Relaxed structures from a DFT study of PH adsorbed on Ru(0001)

They can include metastable forms and reference structures, such as a clean host or a free molecule. Learned potentials proposed many of the starting structures, and made any amorphous part.

A slab (HPRu64), relaxed in rev-vdW-DF2 with the first 32 atoms held:
66
Lattice="10.8425 0 0 -5.4212 9.3898 0 0 0 22.5" pbc="T T F"
Ru 0 1.565 6
Ru 2.711 1.565 6
Ru 5.421 1.565 6
Ru 8.132 1.565 6
Ru -1.355 3.912 6
Ru 1.355 3.912 6
Ru 4.066 3.912 6
Ru 6.777 3.912 6
Ru -2.711 6.26 6
Ru 0 6.26 6
Ru 2.711 6.26 6
Ru 5.421 6.26 6
Ru -4.066 8.607 6
Ru -1.355 8.607 6
Ru 1.355 8.607 6
Ru 4.066 8.607 6
Ru 1.355 0.783 8.138
Ru 4.066 0.783 8.138
Ru 6.777 0.783 8.138
Ru 9.487 0.783 8.138
Ru 0 3.13 8.138
Ru 2.711 3.13 8.138
Ru 5.421 3.13 8.138
Ru 8.132 3.13 8.138
Ru -1.355 5.477 8.138
Ru 1.355 5.477 8.138
Ru 4.066 5.477 8.138
Ru 6.777 5.477 8.138
Ru -2.711 7.825 8.138
Ru 0 7.825 8.138
Ru 2.711 7.825 8.138
Ru 5.421 7.825 8.138
Ru 0.006 1.561 10.268
Ru 2.718 1.561 10.27
Ru 5.429 1.553 10.273
Ru 8.138 1.558 10.271
Ru -1.35 3.909 10.267
Ru 1.362 3.909 10.268
Ru 4.07 3.909 10.266
Ru 6.78 3.908 10.268
Ru -2.705 6.26 10.268
Ru 0.009 6.258 10.271
Ru 2.718 6.254 10.265
Ru 5.428 6.256 10.26
Ru -4.061 8.605 10.266
Ru -1.341 8.607 10.273
Ru 1.352 8.609 10.273
Ru 4.075 8.604 10.265
Ru 1.357 0.782 12.333
Ru 4.064 0.784 12.331
Ru 6.79 0.787 12.333
Ru 9.492 0.777 12.334
Ru 0.001 3.129 12.328
Ru 2.712 3.129 12.333
Ru 5.424 3.094 12.33
Ru 8.133 3.132 12.332
Ru -1.356 5.476 12.332
Ru 1.362 5.476 12.334
Ru -2.678 7.841 12.33
Ru 0.002 7.811 12.333
Ru 2.688 7.838 12.327
Ru 3.99 5.43 12.391
Ru 6.859 5.43 12.387
Ru 5.425 7.914 12.39
P 5.425 6.258 13.983
H 5.438 6.253 15.414

A slab (HPRu64), relaxed in rev-vdW-DF2 with the first 32 atoms held:
66
Lattice="10.8425 0 0 -5.4212 9.3898 0 0 0 22.5" pbc="T T F"
Ru 0 1.565 6
Ru 2.711 1.565 6
Ru 5.421 1.565 6
Ru 8.132 1.565 6
Ru -1.355 3.912 6
Ru 1.355 3.912 6
Ru 4.066 3.912 6
Ru 6.777 3.912 6
Ru -2.711 6.26 6
Ru 0 6.26 6
Ru 2.711 6.26 6
Ru 5.421 6.26 6
Ru -4.066 8.607 6
Ru -1.355 8.607 6
Ru 1.355 8.607 6
Ru 4.066 8.607 6
Ru 1.355 0.783 8.138
Ru 4.066 0.783 8.138
Ru 6.777 0.783 8.138
Ru 9.487 0.783 8.138
Ru 0 3.13 8.138
Ru 2.711 3.13 8.138
Ru 5.421 3.13 8.138
Ru 8.132 3.13 8.138
Ru -1.355 5.477 8.138
Ru 1.355 5.477 8.138
Ru 4.066 5.477 8.138
Ru 6.777 5.477 8.138
Ru -2.711 7.825 8.138
Ru 0 7.825 8.138
Ru 2.711 7.825 8.138
Ru 5.421 7.825 8.138
Ru 1.374 3.917 10.241
Ru 6.768 3.917 10.24
Ru 4.071 8.588 10.242
Ru 0.005 1.563 10.265
Ru 2.715 1.564 10.271
Ru 5.43 1.563 10.273
Ru 8.136 1.559 10.267
Ru -1.347 3.91 10.268
Ru 4.073 3.905 10.273
Ru -2.705 6.253 10.273
Ru 0.008 6.252 10.272
Ru 2.715 6.258 10.271
Ru 5.431 6.258 10.273
Ru -4.063 8.604 10.271
Ru -1.349 8.604 10.266
Ru 1.366 8.605 10.272
Ru 1.384 0.766 12.337
Ru 4.066 0.782 12.33
Ru 6.752 0.764 12.341
Ru 2.718 3.125 12.326
Ru 5.418 3.126 12.326
Ru -1.352 5.508 12.34
Ru 1.36 5.482 12.326
Ru 4.068 5.476 12.328
Ru 6.779 5.484 12.326
Ru -2.71 7.825 12.33
Ru 0 7.825 12.329
Ru 2.709 7.817 12.327
Ru 5.429 7.82 12.326
Ru 9.493 0.755 12.381
Ru 0.026 3.139 12.384
Ru 8.11 3.143 12.38
P 9.484 2.344 14.049
H 9.471 2.339 15.477
